Relaxed point defects in In2Ti5N3 (R-3m)

Each is one defect in a periodic cell, named by the atoms that it adds and removes. Nearby atoms may have rearranged, and its site needn't be the most stable one. Unless it was free, the lattice is the bulk crystal's, which may come from another functional.

One In vacancy (In17N27Ti45), relaxed in r2SCAN:
89
Lattice="-3.0602 3.5337 16.4274 -7.6506 -4.4171 16.4274 -1.5301 -0.8834 32.8547" pbc="T T T"
Ti 0 0 0.007
Ti -3.057 -1.765 7.097
Ti -1.518 0.875 7.115
N -1.537 -0.887 8.222
In -3.059 -1.766 11.732
In -1.529 0.884 11.73
Ti -4.591 -2.651 14.138
Ti -3.059 0.001 14.138
N -6.123 -3.535 15.186
N -4.592 -0.883 15.189
N -1.529 -0.883 15.189
N -3.06 1.769 15.185
Ti -3.06 -1.767 16.425
N -4.604 -2.658 17.692
N -3.06 0.016 17.691
Ti -6.129 -3.539 18.711
Ti -4.593 -0.882 18.726
Ti -1.528 -0.882 18.726
Ti -3.06 1.776 18.711
In -6.177 -1.863 21.125
In -3.061 -1.767 21.12
In -4.536 0.98 21.125
Ti -6.135 -3.542 23.542
Ti -7.652 -0.889 23.525
Ti -4.593 -0.883 23.519
Ti -1.53 -0.883 23.519
Ti -3.061 1.781 23.543
N -4.605 -2.659 24.617
N -7.651 -2.644 24.649
N -6.122 0 24.63
N -3.061 0.015 24.617
Ti -3.061 -1.767 25.745
Ti -7.651 -4.417 25.755
Ti -6.117 -1.763 25.753
Ti -4.593 0.877 25.752
In -6.119 -3.533 28.155
In -7.649 -0.882 28.157
In -4.587 -0.884 28.157
In -1.532 -0.884 28.157
In -3.059 1.767 28.158
Ti -7.648 -4.416 30.554
Ti -9.179 -1.767 30.554
Ti -6.12 -1.769 30.552
Ti -3.06 -1.767 30.553
Ti -4.589 0.884 30.565
N -7.648 -2.652 31.62
N -4.593 -2.652 31.62
N -6.121 -0.002 31.616
N -3.058 -0.001 31.613
Ti -9.175 -3.532 32.856
Ti -6.12 -3.533 32.865
Ti -7.648 -0.889 32.856
Ti -4.592 -0.889 32.855
N -7.647 -4.415 34.103
N -9.172 -1.771 34.092
N -6.12 -1.77 34.102
N -3.068 -1.771 34.091
N -4.576 0.876 34.118
Ti -3.052 -0.005 35.138
Ti -7.659 -2.646 35.16
Ti -4.582 -2.645 35.161
Ti -6.121 -0.003 35.153
In -6.121 -3.534 37.555
In -9.236 -3.438 37.552
In -7.762 -0.885 37.552
In -4.479 -0.885 37.552
Ti -6.122 -0.002 39.946
Ti -7.656 -2.648 39.952
N -4.578 0.875 41.045
N -7.65 -4.417 41.057
N -9.176 -1.771 41.077
N -6.121 -1.768 41.057
Ti -9.178 -3.54 42.181
Ti -6.12 -3.533 42.176
Ti -7.645 -0.883 42.18
Ti -4.597 -0.882 42.18
In -7.649 -2.65 44.584
In -6.119 0.003 44.584
Ti -9.18 -3.532 46.981
Ti -7.652 -0.882 46.98
N -9.18 -1.764 48.048
Ti -10.707 -2.645 49.283
Ti -7.654 -2.645 49.283
Ti -6.126 0.001 49.283
N -9.18 -3.524 50.519
N -7.653 -0.881 50.529
Ti -9.181 -1.776 51.588
In -10.655 -2.746 53.98
Ti -10.715 -2.645 58.608
